Relaxed structures from a DFT study of these cases:
- (cyclopentadienyl)tris(dimethylamido)hafnium adsorbed on a full inhibitor layer of 2,2,6,6-tetramethyl-3,5-heptanedione (enol) (bound by Hthd + OH* → C11H19O2* + H2O; 1.7 per nm²) on amorphous HfO2 with 6.7 OH per nm²
- the reaction O-H* + HfCp(NMe2)3 → O-Hf(C5H5)(NMe2)2* + HNMe2 (HfCp(NMe2)3 = (cyclopentadienyl)tris(dimethylamido)hafnium) at a full inhibitor layer of 2,2,6,6-tetramethyl-3,5-heptanedione (enol) (bound by Hthd + OH* → C11H19O2* + H2O; 1.7 per nm²) on amorphous HfO2 with 6.7 OH per nm²
- the reaction [C11H19O2]* + HfCp(NMe2)3 → NMe2* + [C11H19O2]Hf(C5H5)(NMe2)2* (HfCp(NMe2)3 = (cyclopentadienyl)tris(dimethylamido)hafnium) at a full inhibitor layer of 2,2,6,6-tetramethyl-3,5-heptanedione (enol) (bound by Hthd + OH* → C11H19O2* + H2O; 1.7 per nm²) on amorphous HfO2 with 6.7 OH per nm²
- (cyclopentadienyl)tris(dimethylamido)hafnium adsorbed on a full inhibitor layer of 2,2,6,6-tetramethyl-3,5-heptanedione (enol) (bound by Hthd + OH* → C11H19O2* + H2O; 1.7 per nm²), less one molecule per cell, on amorphous HfO2 with 6.7 OH per nm²
- the reaction O-H* + HfCp(NMe2)3 → O-Hf(C5H5)(NMe2)2* + HNMe2 (HfCp(NMe2)3 = (cyclopentadienyl)tris(dimethylamido)hafnium) at a full inhibitor layer of 2,2,6,6-tetramethyl-3,5-heptanedione (enol) (bound by Hthd + OH* → C11H19O2* + H2O; 1.7 per nm²), less one molecule per cell, on amorphous HfO2 with 6.7 OH per nm²
- the reaction [C11H19O2]* + HfCp(NMe2)3 → NMe2* + [C11H19O2]Hf(C5H5)(NMe2)2* (HfCp(NMe2)3 = (cyclopentadienyl)tris(dimethylamido)hafnium) at a full inhibitor layer of 2,2,6,6-tetramethyl-3,5-heptanedione (enol) (bound by Hthd + OH* → C11H19O2* + H2O; 1.7 per nm²), less one molecule per cell, on amorphous HfO2 with 6.7 OH per nm²

They can include metastable forms and reference structures, such as a clean host or a free molecule. Learned potentials proposed many of the starting structures, and made any amorphous part.

A slab (C33H73Hf29N3O65), relaxed in r2SCAN+rVV10 with the first 49 atoms held:
203
Lattice="11.0452 0 0 -0.3012 10.8186 0 0 0 35" pbc="T T F"
H 3.936 6.808 6
O 4.147 7.473 6.655
H 0.503 1.544 7.021
H 2.618 3.776 7.005
O 1.034 0.885 7.479
O 1.971 3.436 7.627
H 6.892 8.544 7.691
O 1.544 9.102 7.87
O 9.528 8.735 8.066
Hf 3.057 7.979 8.209
H 4.377 10.627 8.22
O 2.018 6.307 8.3
O 4.565 9.685 8.311
O 6.901 8.257 8.61
Hf -0.088 9.996 8.559
O 10.165 4.413 8.75
Hf 2.333 1.742 8.914
O 4.261 1.958 8.916
Hf 1.026 4.792 8.981
H 6.879 6.044 8.958
O 9.872 0.572 9.287
O 6.962 5.309 9.578
O 7.571 2.533 9.751
Hf 8.725 8.243 9.782
O 1.72 0.124 9.932
Hf 5.617 9.168 10.042
O 1.548 3.061 10.13
Hf 8.717 4.309 10.109
O 3.958 7.954 10.117
Hf 5.618 2.347 10.356
O 9.403 6.454 10.389
O 10.53 9.066 10.431
O 5.564 0.263 10.567
Hf 8.797 1.012 10.78
O 7.66 9.826 10.836
O 0.983 5.385 10.872
O 5.046 4.194 10.951
O 6.887 7.56 10.973
O 9.74 2.813 11.216
Hf 6.206 5.764 11.69
O 1.466 8.172 11.661
Hf 0.733 10.249 11.7
Hf -0.152 6.857 11.828
Hf 0.517 3.438 11.92
O 7.726 4.499 11.956
O 4.279 2.079 12.061
O 6.846 1.814 12.203
Hf 3.387 7.977 12.179
O 5.192 9.052 12.168
O 9.951 0.187 12.256
O 1.004 1.492 12.359
O 4.177 6.143 12.362
O 10.26 5.047 12.574
O 2.78 10.169 12.567
Hf 5.188 0.319 12.668
Hf 4.025 3.952 12.795
O 9.406 8.118 12.806
Hf 7.367 8.707 12.774
O 2.039 4.128 13.151
O 6.802 6.868 13.461
Hf 7.4 3.151 13.623
O 5.77 4.38 13.63
O 6.679 10.444 13.616
O 0.439 9.9 13.72
O 0.412 6.831 13.901
Hf 10.708 1.06 13.975
O 10.952 3.141 14.13
O 2.999 8.1 14.281
O 8.79 1.759 14.421
O 4.392 0.16 14.533
Hf 10.238 5.115 14.549
O 3.771 2.794 14.569
Hf 10.139 8.617 14.737
Hf 2.242 10.087 14.728
O 8.264 4.728 14.857
O 7.896 8.681 14.898
O 6.409 1.947 14.994
Hf 1.847 3.299 15.036
O 1.465 1.225 15.101
H 5.539 5.318 15.087
Hf 7.803 0.189 15.338
O 3.225 5.229 15.338
O 9.578 10.501 15.295
Hf 7.529 6.675 15.362
Hf 1.857 6.812 15.366
O 9.558 6.81 15.581
O 0.747 4.936 15.806
Hf 4.639 1.621 15.946
O 0.958 8.619 15.867
O 5.726 5.77 15.964
O 3.305 0.03 16.701
O 6.153 0.292 16.719
O 2.911 3.067 16.931
H 6.311 3.485 16.889
H 9.928 1.493 17.029
O 5.394 3.323 17.14
Hf 4.108 5.034 17.102
H 2.569 0.24 17.283
O 2.546 6.536 17.349
O 8.023 10.109 17.321
O 7.616 7.228 17.411
H 5.75 10.408 17.365
H 8.504 4.628 17.482
H 0.374 10.607 17.472
H 2.553 2.917 17.813
H 10.794 5.712 18
C 9.658 1.501 18.087
H 2.416 7.14 18.082
H 8.589 1.708 18.175
C 8.917 9.837 18.155
C 8.541 7.342 18.282
H 5.963 8.705 18.406
H 3.403 8.909 18.404
C 8.191 4.856 18.506
H 7.112 5.014 18.51
O 4.892 6.507 18.508
C 0.181 10.74 18.539
H 10.202 2.322 18.562
C 9.184 8.532 18.624
C 10.033 0.181 18.758
H 1.058 0.775 18.917
C 10.434 5.827 19.025
H 8.413 3.983 19.123
O 3.505 4.27 19.061
C 8.92 6.073 19.069
H 0.529 9.845 19.057
H 9.946 8.451 19.386
H -0.049 6.639 19.493
C 3.377 8.899 19.496
C 5.864 8.978 19.456
H 10.666 4.907 19.572
H 5.754 10.063 19.55
C 4.609 6.801 19.713
H 2.484 8.366 19.842
H 3.285 9.938 19.826
H 3.896 1.944 19.902
H 6.795 8.695 19.95
H 1.554 2.958 20.119
C 4.662 8.285 20.089
C 9.718 0.278 20.258
C 3.691 4.599 20.275
H 8.646 0.421 20.423
C 8.459 6.264 20.523
H 7.381 6.447 20.565
H 10.244 1.137 20.686
C 4.172 5.853 20.653
H 9.728 10.204 20.803
C 4.106 2.261 20.925
H 5.181 2.441 21.006
H 8.971 7.093 21.018
C 1.804 3.241 21.143
H 8.657 5.347 21.088
C 3.306 3.523 21.289
H 1.216 4.122 21.412
H 1.301 0.013 21.604
H 3.839 1.45 21.606
C 4.671 8.518 21.598
H 4.14 6.121 21.695
H 1.517 2.424 21.809
H 1.24 7.076 21.833
H 4.78 9.587 21.796
H 1.661 9.239 21.972
H 5.503 8.002 22.082
H 3.741 8.188 22.063
H 7.659 9.056 22.153
C 1.371 10.189 22.416
C 3.606 3.913 22.735
H 10.264 5.575 22.722
H 2.282 10.669 22.812
H 4.663 4.152 22.872
C 1.063 6.808 22.865
H 7.417 6.704 22.991
H 3.008 4.766 23.059
H 8.646 10.18 23.094
H 10.826 1.091 23.169
C 8.003 9.301 23.169
C 0.003 5.998 23.331
H 3.364 3.072 23.39
N 0.376 10.011 23.45
N 8.709 8.19 23.779
H 7.113 9.576 23.756
C 7.826 7.057 23.949
C 0.266 0.494 23.956
C 1.855 7.179 23.982
H 2.731 7.81 23.964
H 1.132 1.075 24.313
Hf 10.663 8.326 24.34
H 8.343 6.219 24.421
H 6.968 7.318 24.589
C 0.131 5.875 24.733
H 10.611 0.389 24.786
C 1.279 6.601 25.135
H 10.516 5.327 25.389
H 1.64 6.704 26.147
N 10.414 8.988 26.252
H 1.427 9.402 26.394
H 8.346 8.747 26.452
C 9.209 9.047 27.048
C 0.523 9.419 27.012
H 9.027 10.067 27.422
H 0.401 10.45 27.378
H 9.264 8.39 27.931
H 0.705 8.782 27.892

A slab (C33H73Hf29N3O65), relaxed in r2SCAN+rVV10 with the first 49 atoms held:
203
Lattice="11.0452 0 0 -0.3012 10.8186 0 0 0 35" pbc="T T F"
H 3.936 6.808 6
O 4.147 7.473 6.655
H 0.503 1.544 7.021
H 2.618 3.776 7.005
O 1.034 0.885 7.479
O 1.971 3.436 7.627
H 6.892 8.544 7.691
O 1.544 9.102 7.87
O 9.528 8.735 8.066
Hf 3.057 7.979 8.209
H 4.377 10.627 8.22
O 2.018 6.307 8.3
O 4.565 9.685 8.311
O 6.901 8.257 8.61
Hf -0.088 9.996 8.559
O 10.165 4.413 8.75
Hf 2.333 1.742 8.914
O 4.261 1.958 8.916
Hf 1.026 4.792 8.981
H 6.879 6.044 8.958
O 9.872 0.572 9.287
O 6.962 5.309 9.578
O 7.571 2.533 9.751
Hf 8.725 8.243 9.782
O 1.72 0.124 9.932
Hf 5.617 9.168 10.042
O 1.548 3.061 10.13
Hf 8.717 4.309 10.109
O 3.958 7.954 10.117
Hf 5.618 2.347 10.356
O 9.403 6.454 10.389
O 10.53 9.066 10.431
O 5.564 0.263 10.567
Hf 8.797 1.012 10.78
O 7.66 9.826 10.836
O 0.983 5.385 10.872
O 5.046 4.194 10.951
O 6.887 7.56 10.973
O 9.74 2.813 11.216
Hf 6.206 5.764 11.69
O 1.466 8.172 11.661
Hf 0.733 10.249 11.7
Hf -0.152 6.857 11.828
Hf 0.517 3.438 11.92
O 7.726 4.499 11.956
O 4.279 2.079 12.061
O 6.846 1.814 12.203
Hf 3.387 7.977 12.179
O 5.192 9.052 12.168
O 9.952 0.187 12.255
O 1.006 1.492 12.36
O 4.177 6.143 12.363
O 10.26 5.047 12.574
O 2.782 10.17 12.568
Hf 5.187 0.318 12.667
Hf 4.026 3.952 12.795
O 9.406 8.117 12.806
Hf 7.367 8.708 12.774
O 2.039 4.129 13.151
O 6.801 6.868 13.461
Hf 7.399 3.151 13.622
O 5.771 4.381 13.63
O 6.678 10.444 13.617
O 0.44 9.9 13.72
O 0.413 6.831 13.901
Hf 10.709 1.06 13.975
O 10.953 3.141 14.13
O 2.999 8.101 14.281
O 8.791 1.76 14.421
O 4.393 0.16 14.535
Hf 10.239 5.115 14.55
O 3.772 2.795 14.57
Hf 10.14 8.617 14.738
Hf 2.243 10.087 14.729
O 8.266 4.726 14.859
O 7.897 8.68 14.897
O 6.41 1.949 14.996
Hf 1.848 3.299 15.036
O 1.465 1.225 15.103
H 5.538 5.32 15.087
Hf 7.803 0.19 15.337
O 3.226 5.23 15.339
O 9.578 10.502 15.294
Hf 7.53 6.673 15.359
Hf 1.857 6.814 15.367
O 9.558 6.81 15.578
O 0.748 4.936 15.806
Hf 4.64 1.622 15.947
O 0.957 8.619 15.869
O 5.727 5.77 15.965
O 3.31 0.028 16.702
O 6.157 0.296 16.723
O 2.912 3.066 16.931
H 6.31 3.486 16.891
H 9.903 1.503 17.031
O 5.394 3.324 17.142
Hf 4.11 5.035 17.102
H 2.576 0.235 17.289
O 2.552 6.541 17.349
O 8.026 10.104 17.319
O 7.622 7.219 17.411
H 5.752 10.41 17.368
H 0.379 10.668 17.435
H 8.516 4.615 17.483
H 2.553 2.916 17.812
H 10.811 5.703 17.994
C 9.65 1.498 18.093
H 2.421 7.142 18.084
C 8.932 9.83 18.14
H 8.58 1.696 18.2
C 8.559 7.334 18.27
H 5.982 8.702 18.41
H 3.419 8.913 18.421
C 8.205 4.85 18.506
H 7.126 5.012 18.511
O 4.899 6.508 18.509
C 0.193 10.757 18.508
H 10.196 2.319 18.565
C 9.212 8.524 18.597
C 10.045 0.175 18.745
H 1.065 0.784 18.914
C 10.451 5.817 19.019
H 0.555 9.846 18.989
H 8.425 3.98 19.128
O 3.503 4.276 19.059
C 8.938 6.068 19.062
H 9.984 8.442 19.348
H -0.03 6.626 19.49
C 3.401 8.904 19.513
C 5.888 8.971 19.461
H 10.68 4.896 19.563
H 5.784 10.056 19.56
C 4.624 6.799 19.716
H 3.318 9.944 19.843
H 3.896 1.95 19.88
H 2.506 8.377 19.866
H 6.82 8.683 19.951
H 1.555 2.974 20.121
C 4.686 8.282 20.097
C 9.746 0.253 20.25
C 3.698 4.6 20.274
H 8.674 0.38 20.428
C 8.48 6.266 20.517
H 7.399 6.43 20.562
H 10.266 1.114 20.681
C 4.184 5.851 20.655
H 9.773 10.177 20.783
C 4.112 2.258 20.904
H 5.188 2.437 20.979
H 8.981 7.109 21
C 1.813 3.244 21.147
H 8.696 5.358 21.09
C 3.317 3.519 21.284
H 1.23 4.123 21.43
H 1.369 0.03 21.583
H 3.849 1.442 21.58
C 4.706 8.509 21.608
H 4.16 6.115 21.698
H 1.529 2.419 21.805
H 4.819 9.577 21.809
H 1.277 7.114 21.854
H 1.748 9.284 22.021
H 5.541 7.99 22.082
H 3.78 8.179 22.078
H 7.657 9.137 22.193
C 1.427 10.24 22.426
C 3.629 3.897 22.73
H 10.289 5.632 22.747
H 2.317 10.749 22.832
H 4.686 4.138 22.861
C 1.09 6.86 22.888
H 7.443 6.77 22.97
H 10.851 1.142 23.108
H 3.03 4.746 23.067
H 8.671 10.24 23.128
C 8.023 9.366 23.205
H 3.394 3.05 23.378
C 0.025 6.059 23.356
N 0.409 10.072 23.438
N 8.732 8.241 23.786
H 7.146 9.641 23.813
C 0.277 0.558 23.914
C 7.849 7.105 23.936
C 1.875 7.243 24.006
H 2.754 7.871 23.987
H 1.128 1.151 24.285
Hf 10.686 8.399 24.341
H 8.366 6.26 24.393
H 6.989 7.355 24.577
H 10.602 0.46 24.727
C 0.142 5.954 24.761
C 1.288 6.683 25.163
H 10.519 5.417 25.419
H 1.641 6.801 26.177
N 10.434 9.095 26.241
H 1.425 9.611 26.322
H 8.392 8.726 26.501
C 0.542 9.578 26.969
C 9.252 9.075 27.073
H 0.38 10.599 27.347
H 9.019 10.079 27.46
H 0.785 8.944 27.837
H 9.374 8.417 27.947

A slab (C22H50Hf28O65), relaxed in r2SCAN+rVV10 with the first 49 atoms held:
165
Lattice="11.0452 0 0 -0.3012 10.8186 0 0 0 30" pbc="T T F"
H 3.936 6.808 6
O 4.147 7.473 6.655
H 0.503 1.544 7.021
H 2.618 3.776 7.005
O 1.034 0.885 7.479
O 1.971 3.436 7.627
H 6.892 8.544 7.691
O 1.544 9.102 7.87
O 9.528 8.735 8.066
Hf 3.057 7.979 8.209
H 4.377 10.627 8.22
O 2.018 6.307 8.3
O 4.565 9.685 8.312
O 6.901 8.257 8.61
Hf -0.088 9.996 8.559
O 10.165 4.413 8.75
Hf 2.333 1.742 8.914
O 4.261 1.958 8.916
Hf 1.026 4.792 8.981
H 6.879 6.044 8.958
O 9.872 0.572 9.287
O 6.962 5.309 9.578
O 7.571 2.533 9.751
Hf 8.725 8.243 9.782
O 1.72 0.124 9.932
Hf 5.617 9.168 10.042
O 1.548 3.061 10.13
Hf 8.717 4.309 10.109
O 3.958 7.954 10.117
Hf 5.618 2.347 10.356
O 9.403 6.454 10.389
O 10.53 9.066 10.431
O 5.564 0.263 10.567
Hf 8.797 1.012 10.78
O 7.66 9.826 10.836
O 0.983 5.385 10.872
O 5.046 4.194 10.951
O 6.887 7.56 10.973
O 9.74 2.813 11.216
Hf 6.206 5.764 11.69
O 1.466 8.172 11.661
Hf 0.733 10.249 11.7
Hf -0.152 6.857 11.828
Hf 0.517 3.438 11.92
O 7.726 4.499 11.956
O 4.279 2.079 12.061
O 6.846 1.814 12.203
Hf 3.387 7.977 12.179
O 5.192 9.052 12.168
O 9.954 0.186 12.253
O 1.006 1.492 12.359
O 4.176 6.143 12.362
O 10.26 5.047 12.574
O 2.783 10.17 12.566
Hf 5.184 0.318 12.667
Hf 4.026 3.953 12.795
O 9.406 8.117 12.806
Hf 7.367 8.708 12.774
O 2.039 4.128 13.151
O 6.801 6.868 13.461
Hf 7.399 3.152 13.622
O 5.771 4.382 13.629
O 6.676 10.443 13.617
O 0.44 9.901 13.719
O 0.414 6.83 13.9
Hf 10.708 1.059 13.973
O 10.953 3.141 14.13
O 3 8.103 14.281
O 8.791 1.762 14.417
O 4.391 0.163 14.534
Hf 10.239 5.115 14.549
O 3.773 2.796 14.57
Hf 10.137 8.618 14.738
Hf 2.242 10.089 14.73
O 8.266 4.725 14.861
O 7.898 8.678 14.897
O 6.411 1.951 14.998
Hf 1.847 3.298 15.036
O 1.465 1.225 15.103
H 5.534 5.324 15.09
Hf 7.8 0.194 15.337
O 3.226 5.232 15.341
O 9.576 10.502 15.294
Hf 7.53 6.672 15.36
Hf 1.857 6.817 15.367
O 9.559 6.809 15.577
O 0.749 4.937 15.804
Hf 4.64 1.623 15.948
O 0.957 8.619 15.869
O 5.726 5.771 15.967
O 3.31 0.027 16.703
O 6.153 0.297 16.72
O 2.911 3.068 16.932
H 6.309 3.49 16.904
H 9.92 1.509 17.015
O 5.391 3.325 17.147
Hf 4.107 5.035 17.104
H 2.576 0.232 17.291
O 2.554 6.544 17.35
O 8.017 10.106 17.317
O 7.621 7.215 17.413
H 5.749 10.41 17.364
H 0.387 10.654 17.433
H 8.44 4.607 17.53
H 2.55 2.919 17.813
H 10.762 5.704 17.898
C 9.651 1.502 18.073
H 2.419 7.135 18.092
C 8.937 9.832 18.124
H 8.579 1.694 18.166
C 8.563 7.337 18.265
H 5.949 8.703 18.396
O 4.897 6.512 18.515
H 3.379 8.903 18.495
C 0.196 10.764 18.503
H 10.184 2.327 18.555
C 8.17 4.865 18.56
H 7.096 5.049 18.599
C 9.228 8.526 18.569
C 10.046 0.181 18.729
H 1.06 0.803 18.893
C 10.455 5.803 18.94
H 0.56 9.866 19.004
O 3.494 4.277 19.065
C 8.949 6.077 19.064
H 8.395 4.001 19.188
H 10.014 8.444 19.306
H 0.011 6.592 19.399
C 5.884 8.975 19.449
H 10.692 4.867 19.453
H 5.772 10.059 19.547
C 3.399 8.895 19.588
C 4.639 6.796 19.726
H 3.806 1.945 19.945
H 6.833 8.697 19.911
H 3.333 9.936 19.916
H 2.521 8.367 19.976
H 1.493 3.05 20.095
C 4.708 8.276 20.122
C 9.736 0.261 20.232
C 3.68 4.608 20.28
H 8.666 0.412 20.399
C 8.581 6.299 20.541
H 10.271 1.107 20.673
C 4.198 5.844 20.661
H 7.503 6.448 20.656
H 9.736 10.173 20.759
C 3.994 2.26 20.973
H 9.094 7.166 20.962
H 5.072 2.394 21.091
C 1.729 3.328 21.123
H 8.862 5.417 21.124
C 3.237 3.557 21.3
H 1.164 4.23 21.367
H 3.669 1.465 21.649
C 4.782 8.496 21.633
H 4.184 6.11 21.704
H 1.396 2.523 21.783
H 4.908 9.564 21.827
H 5.636 7.975 22.073
H 3.874 8.174 22.145
C 3.522 3.958 22.744
H 4.586 4.145 22.906
H 2.964 4.85 23.035
H 3.219 3.148 23.412

A slab (C22H55Hf29N3O64), relaxed in r2SCAN+rVV10 with the first 49 atoms held:
173
Lattice="11.0452 0 0 -0.3012 10.8186 0 0 0 32.5" pbc="T T F"
H 3.936 6.808 6
O 4.147 7.473 6.655
H 0.503 1.544 7.021
H 2.618 3.776 7.005
O 1.034 0.885 7.479
O 1.971 3.436 7.627
H 6.892 8.544 7.691
O 1.544 9.102 7.869
O 9.528 8.735 8.066
Hf 3.057 7.979 8.209
H 4.377 10.627 8.22
O 2.018 6.307 8.3
O 4.565 9.685 8.312
O 6.901 8.257 8.61
Hf -0.088 9.996 8.559
O 10.165 4.413 8.75
Hf 2.333 1.742 8.914
O 4.261 1.958 8.916
Hf 1.026 4.792 8.981
H 6.879 6.044 8.958
O 9.872 0.572 9.287
O 6.962 5.309 9.578
O 7.571 2.533 9.751
Hf 8.725 8.243 9.782
O 1.72 0.124 9.932
Hf 5.617 9.168 10.042
O 1.548 3.061 10.13
Hf 8.717 4.309 10.109
O 3.958 7.954 10.117
Hf 5.618 2.347 10.356
O 9.403 6.454 10.389
O 10.53 9.066 10.431
O 5.564 0.263 10.567
Hf 8.797 1.012 10.78
O 7.66 9.826 10.836
O 0.983 5.385 10.872
O 5.046 4.194 10.951
O 6.887 7.56 10.973
O 9.74 2.813 11.216
Hf 6.206 5.764 11.69
O 1.466 8.172 11.661
Hf 0.733 10.249 11.7
Hf -0.152 6.857 11.828
Hf 0.517 3.438 11.92
O 7.726 4.499 11.956
O 4.279 2.079 12.061
O 6.846 1.814 12.203
Hf 3.387 7.977 12.179
O 5.192 9.052 12.168
O 9.968 0.179 12.262
O 1.003 1.496 12.362
O 4.178 6.135 12.355
Hf 5.166 0.311 12.643
O 10.29 5.048 12.616
O 2.778 10.189 12.57
Hf 7.382 8.7 12.749
Hf 4.044 3.94 12.805
O 9.413 8.103 12.803
O 2.064 4.08 13.143
O 6.762 6.902 13.478
O 6.698 10.469 13.493
Hf 7.447 3.171 13.609
O 5.793 4.361 13.622
O 0.434 9.903 13.737
O 0.401 6.869 13.938
Hf 10.758 1.06 13.995
O -0.052 3.147 14.197
O 2.995 8.096 14.235
O 8.835 1.759 14.297
O 4.464 0.082 14.542
O 3.841 2.744 14.609
Hf 10.247 5.15 14.605
Hf 2.254 10.093 14.748
Hf 10.14 8.615 14.755
O 7.936 8.775 14.849
O 8.292 4.713 14.859
O 6.481 1.919 15.02
O 1.54 1.201 15.082
Hf 1.889 3.311 15.051
H 5.705 5.031 15.069
Hf 7.847 0.186 15.161
O 3.2 5.146 15.3
Hf 7.456 6.734 15.396
Hf 1.931 6.844 15.383
O 9.589 10.54 15.409
O 9.5 6.849 15.635
O 0.787 4.983 15.848
Hf 4.724 1.54 15.94
O 0.992 8.623 15.888
O 5.823 5.508 15.953
O 6.447 0.086 16.719
O 3.119 10.754 16.697
O 2.946 2.957 16.932
Hf 4.132 4.903 17.039
O 3.25 6.92 17.05
H 5.956 10.012 17.045
H 6.314 3.373 17.112
O 6.888 7.698 17.074
H 8.39 2.221 17.204
O 5.379 3.168 17.231
H 2.767 0.078 17.389
H 0.994 0.876 17.552
H 10.067 2.49 17.725
H 6.366 7.177 17.693
H 3.304 7.589 17.735
H 2.474 2.88 17.769
H 8.862 3.78 17.889
H 0.431 5.891 17.918
H 10.597 0 17.982
C 9.024 2.692 17.979
C 0.562 0.234 18.336
H 0.814 10.097 18.345
O 2.706 4.807 18.629
H 0.789 7.475 18.637
H 7.939 9.649 18.7
O 5.251 5.678 18.767
C 0.352 6.489 18.827
H 6.642 1.79 19
H 10.336 6.623 19.051
N 8.702 2.214 19.304
H 0.548 3.782 19.277
H 7.006 3.469 19.41
H 2.452 1.805 19.503
N 0.546 0.883 19.63
C 7.299 2.429 19.605
C 2.494 5.59 19.622
H 7.433 7.177 19.591
C 8.223 9.733 19.741
H 7.602 5.437 19.823
H 10.231 8.783 19.79
C 4.886 6.065 19.925
C 1.034 5.771 20.007
C 1.87 1.118 20.142
H 2.456 0.184 20.211
C 0.391 4.392 20.167
H 10.36 4.501 20.309
C 3.536 6.214 20.298
C 7.356 6.374 20.324
C 9.42 9.258 20.32
Hf 9.768 0.979 20.522
H 7.091 2.231 20.662
H 6.463 10.743 20.656
C 7.44 10.3 20.777
H 0.792 3.853 21.029
C 5.971 6.321 20.967
H 5.571 8.461 21.03
H 1.83 1.571 21.134
H 8.104 6.561 21.098
H 3.32 6.716 21.226
H 1.247 7.596 21.186
C 0.84 6.586 21.283
H 6.079 4.194 21.467
H 10.816 6.68 21.486
C 5.698 7.628 21.72
C 9.378 9.528 21.709
H 8.739 3.664 21.753
C 5.915 5.15 21.967
C 8.15 10.171 21.992
H 1.304 6.103 22.147
N 10.033 2.081 22.222
H 4.813 7.559 22.355
H 6.552 7.86 22.358
H 10.153 9.289 22.423
H 4.952 5.112 22.479
C 9.322 3.284 22.593
H 6.701 5.282 22.715
H 10.014 4.083 22.905
H 7.824 10.521 22.961
H 0.291 0.657 23.06
C 10.8 1.57 23.336
H 8.634 3.107 23.437
H 0.509 2.3 23.668
H 10.167 1.337 24.209

A slab (C22H55Hf29N3O64), relaxed in r2SCAN+rVV10 with the first 49 atoms held:
173
Lattice="11.0452 0 0 -0.3012 10.8186 0 0 0 32.5" pbc="T T F"
H 3.936 6.808 6
O 4.147 7.473 6.655
H 0.503 1.544 7.021
H 2.618 3.776 7.005
O 1.034 0.885 7.479
O 1.971 3.436 7.627
H 6.892 8.544 7.691
O 1.544 9.102 7.869
O 9.528 8.735 8.066
Hf 3.057 7.979 8.209
H 4.377 10.627 8.22
O 2.018 6.307 8.3
O 4.565 9.685 8.312
O 6.901 8.257 8.61
Hf -0.088 9.996 8.559
O 10.165 4.413 8.75
Hf 2.333 1.742 8.914
O 4.261 1.958 8.916
Hf 1.026 4.792 8.981
H 6.879 6.044 8.958
O 9.872 0.572 9.287
O 6.962 5.309 9.578
O 7.571 2.533 9.751
Hf 8.725 8.243 9.782
O 1.72 0.124 9.932
Hf 5.617 9.168 10.042
O 1.548 3.061 10.13
Hf 8.717 4.309 10.109
O 3.958 7.954 10.117
Hf 5.618 2.347 10.356
O 9.403 6.454 10.389
O 10.53 9.066 10.431
O 5.564 0.263 10.567
Hf 8.797 1.012 10.78
O 7.66 9.826 10.836
O 0.983 5.385 10.872
O 5.046 4.194 10.951
O 6.887 7.56 10.973
O 9.74 2.813 11.216
Hf 6.206 5.764 11.69
O 1.466 8.172 11.661
Hf 0.733 10.249 11.7
Hf -0.152 6.857 11.828
Hf 0.517 3.438 11.92
O 7.726 4.499 11.956
O 4.279 2.079 12.061
O 6.846 1.814 12.203
Hf 3.387 7.977 12.179
O 5.192 9.052 12.168
O 9.971 0.18 12.258
O 1.005 1.498 12.362
O 4.176 6.134 12.358
Hf 5.152 0.307 12.645
O 10.292 5.047 12.618
O 2.784 10.19 12.568
Hf 7.381 8.709 12.742
Hf 4.042 3.939 12.809
O 9.414 8.102 12.792
O 2.064 4.076 13.153
O 6.756 6.905 13.466
O 6.69 10.474 13.491
Hf 7.45 3.167 13.608
O 5.795 4.359 13.617
O 0.443 9.903 13.734
O 0.397 6.869 13.94
Hf 10.761 1.064 13.993
O -0.051 3.153 14.208
O 2.996 8.098 14.238
O 8.836 1.76 14.3
O 4.459 0.085 14.554
O 3.847 2.75 14.636
Hf 10.247 5.151 14.609
Hf 10.137 8.611 14.743
O 8.294 4.71 14.846
O 7.942 8.777 14.826
Hf 2.25 10.093 14.758
O 6.487 1.927 15.034
O 1.533 1.206 15.093
Hf 1.889 3.316 15.07
H 5.715 4.993 15.054
Hf 7.85 0.18 15.157
O 3.21 5.153 15.308
Hf 7.442 6.732 15.367
Hf 1.929 6.837 15.382
O 9.59 10.531 15.371
O 9.482 6.852 15.634
O 0.784 4.998 15.866
O 5.836 5.464 15.944
O 0.991 8.62 15.889
Hf 4.739 1.536 15.956
O 6.437 0.07 16.702
O 3.085 10.775 16.709
O 2.921 3.012 16.963
Hf 4.155 4.906 17.049
O 6.762 7.762 16.957
H 5.96 9.982 17.002
O 3.192 6.888 17.086
H 6.312 3.335 17.211
H 10.777 0.984 17.342
O 5.373 3.138 17.308
H 2.718 0.117 17.382
H 6.22 7.218 17.542
H 9.086 1.367 17.727
H 2.461 2.913 17.805
H 3.227 7.55 17.781
H 10.186 9.359 17.882
H 8.463 9.73 18.098
C 10.091 1.219 18.168
H 0.362 4.933 18.497
H 10.4 2.179 18.598
O 5.366 5.837 18.623
C 9.437 9.701 18.611
H 0.848 7.401 18.692
O 2.881 4.811 18.792
H 1.618 0.891 19.037
H 7.751 6.779 18.988
H 6.192 8.776 19.122
N 10.092 0.171 19.169
H 9.369 8.954 19.403
C 0.335 4.877 19.587
H 2.706 2.17 19.665
C 2.711 5.673 19.716
C 5.068 6.387 19.737
C 0.869 7.309 19.781
C 2.167 1.24 19.915
H 0.586 3.857 19.893
H 10.362 5.094 19.919
H 8.797 3.297 19.987
C 7.558 6.549 20.036
H 2.941 0.49 20.151
H 7.619 5.468 20.179
C 1.288 5.891 20.218
C 3.762 6.431 20.238
H -0.136 7.518 20.155
H 1.537 8.074 20.183
C 6.087 8.586 20.192
H 7.235 1.192 20.518
C 6.198 7.078 20.499
H 5.134 8.992 20.538
H 8.341 7.016 20.637
H 6.892 9.122 20.701
C 8.784 2.739 20.911
N 1.258 1.449 21.023
Hf 10.372 0.76 21.084
H 3.568 7.05 21.099
C 7.957 1.628 21.194
C 1.218 5.79 21.746
H 2.493 2.948 21.861
C 9.598 2.983 22.047
C 6.066 6.843 22.01
C 1.967 2.024 22.146
H 10.34 3.76 22.137
H 1.496 4.793 22.089
H 0.196 5.995 22.075
N 10.36 9.849 22.145
H 6.058 5.775 22.24
H 1.872 6.51 22.239
H 8.363 9.193 22.175
H 1.399 10.073 22.312
H 5.164 7.291 22.427
C 8.263 1.181 22.499
H 2.734 1.337 22.537
H 6.922 7.291 22.518
H 9.557 7.928 22.468
H 0.803 8.432 22.609
C 9.32 8.987 22.656
C 0.585 9.498 22.752
H 7.801 0.352 23.012
C 9.273 2.022 23.029
H 1.286 2.257 22.968
H 9.181 9.095 23.745
H 0.584 9.679 23.84
H 9.722 1.931 24.008
